Relaxed surfaces of CaYZn10 (Pmmm)

Miller indices refer to the conventional cell with roughly a = 4.2 Å, b = 5.3 Å, c = 9.2 Å. A slab's termination, or an adsorbate's site, needn't be the most stable one. Unless it was free, the lattice is the bulk crystal's, which may come from another functional.

A (001) slab (1 Ca, 1 Y and 10 Zn atoms), relaxed in RPBE with the first 6 atoms held:
12
Lattice="4.2718 0 0 0 5.4257 0 0 0 23.1417" pbc="T T F"
Zn 0 2.713 6.538
Zn 2.136 1.428 7.319
Zn 2.136 3.998 7.319
Zn 0 0 7.623
Zn 2.136 0 9.537
Y 0 2.713 9.537
Zn 0 0 11.096
Zn 2.136 1.382 11.813
Zn 2.136 4.044 11.813
Zn 0 2.713 12.724
Ca 0 0 14.254
Zn 2.136 2.713 14.284

A (001) slab (1 Ca, 1 Y and 10 Zn atoms), relaxed in RPBE with the first 6 atoms held:
12
Lattice="4.2718 0 0 0 5.4257 0 0 0 23.1417" pbc="T T F"
Zn 2.136 2.713 6.349
Ca 0 0 6.383
Zn 0 2.713 7.91
Zn 2.136 1.383 8.817
Zn 2.136 4.042 8.817
Zn 0 0 9.53
Y 0 2.713 11.011
Zn 2.136 0 11.127
Zn 0 0 12.998
Zn 2.136 1.428 13.324
Zn 2.136 3.998 13.324
Zn 0 2.713 14.043

A (001) slab with H added as an adsorbate (2 Ca, 1 H, 2 Y and 20 Zn atoms), relaxed in RPBE with the first 12 atoms held:
25
Lattice="4.2718 5.4257 0 -4.2718 5.4257 0 0 0 23.1417" pbc="T T F"
Zn 0 2.713 6.538
Zn 0 8.139 6.538
Zn -2.136 3.998 7.319
Zn 2.136 3.998 7.319
Zn -2.136 6.853 7.319
Zn 2.136 6.853 7.319
Zn 0 0 7.623
Zn 0 5.426 7.623
Y 0 2.713 9.537
Zn -2.136 5.426 9.537
Zn 2.136 5.426 9.537
Y 0 8.139 9.537
Zn -0.001 5.42 11.113
Zn 0.001 10.846 11.113
Zn 2.136 6.856 11.705
Zn -2.136 6.84 11.752
Zn -2.136 4.076 11.906
Zn 2.136 4.091 11.871
Zn 0.008 2.731 12.707
Zn -0.008 8.157 12.707
Zn -2.136 8.027 14.246
Zn 2.136 8.041 14.236
Ca 0.137 5.458 14.26
Ca 4.135 5.458 14.26
H 2.136 6.52 15.162

A (001) slab with H added as an adsorbate (2 Ca, 1 H, 2 Y and 20 Zn atoms), relaxed in RPBE with the first 12 atoms held:
25
Lattice="4.2718 5.4257 0 -4.2718 5.4257 0 0 0 23.1417" pbc="T T F"
Zn 0 2.713 6.538
Zn 0 8.139 6.538
Zn -2.136 3.998 7.319
Zn 2.136 3.998 7.319
Zn -2.136 6.853 7.319
Zn 2.136 6.853 7.319
Zn 0 0 7.623
Zn 0 5.426 7.623
Y 0 2.713 9.537
Zn -2.136 5.426 9.537
Zn 2.136 5.426 9.537
Y 0 8.139 9.537
Zn 0 0 11.066
Zn 0 5.426 11.066
Zn -2.136 4.032 11.76
Zn 2.136 6.819 11.76
Zn 2.136 4.066 11.915
Zn -2.136 6.785 11.915
Zn -0.008 2.713 12.684
Zn 0.008 8.139 12.684
Ca 0 0 14.197
Zn -2.136 2.713 14.228
Zn 2.136 2.713 14.245
Ca 0 5.426 14.197
H 2.136 2.713 15.847

A (001) slab with Cl added as an adsorbate (2 Ca, 1 Cl, 2 Y and 20 Zn atoms), relaxed in RPBE with the first 12 atoms held:
25
Lattice="4.2718 5.4257 0 -4.2718 5.4257 0 0 0 23.1417" pbc="T T F"
Zn 0 2.713 6.538
Zn 0 8.139 6.538
Zn -2.136 3.998 7.319
Zn 2.136 3.998 7.319
Zn -2.136 6.853 7.319
Zn 2.136 6.853 7.319
Zn 0 0 7.624
Zn 0 5.426 7.624
Y 0 2.713 9.537
Zn -2.136 5.426 9.537
Zn 2.136 5.426 9.537
Y 0 8.139 9.537
Zn 0.007 5.424 11.165
Zn 4.265 5.424 11.161
Zn -2.137 3.968 11.629
Zn -2.137 6.885 11.626
Zn 2.137 4.086 11.903
Zn 2.137 6.769 11.902
Zn 0.003 2.723 12.732
Zn -0.003 8.142 12.735
Zn -2.135 3.092 14.169
Zn -2.138 7.741 14.179
Ca 0.157 5.427 14.41
Ca 4.123 5.428 14.405
Cl 2.143 5.413 16.221

A (001) slab (2 Ca, 2 Y and 20 Zn atoms), relaxed in RPBE with the first 12 atoms held:
24
Lattice="4.2718 5.4257 0 -4.2718 5.4257 0 0 0 23.1417" pbc="T T F"
Zn 0 2.713 6.538
Zn 0 8.139 6.538
Zn -2.136 3.998 7.319
Zn 2.136 3.998 7.319
Zn -2.136 6.853 7.319
Zn 2.136 6.853 7.319
Zn 0 0 7.624
Zn 0 5.426 7.624
Y 0 2.713 9.537
Zn -2.136 5.426 9.537
Zn 2.136 5.426 9.537
Y 0 8.139 9.537
Zn 0.003 5.425 11.065
Zn 4.269 5.425 11.065
Zn -2.136 4.039 11.78
Zn 2.136 4.055 11.828
Zn -2.136 6.811 11.781
Zn 2.136 6.794 11.829
Zn 0 2.713 12.697
Zn 0 8.138 12.697
Zn -2.136 2.725 14.25
Ca -4.254 5.425 14.215
Ca -0.017 5.425 14.216
Zn -2.136 8.128 14.25
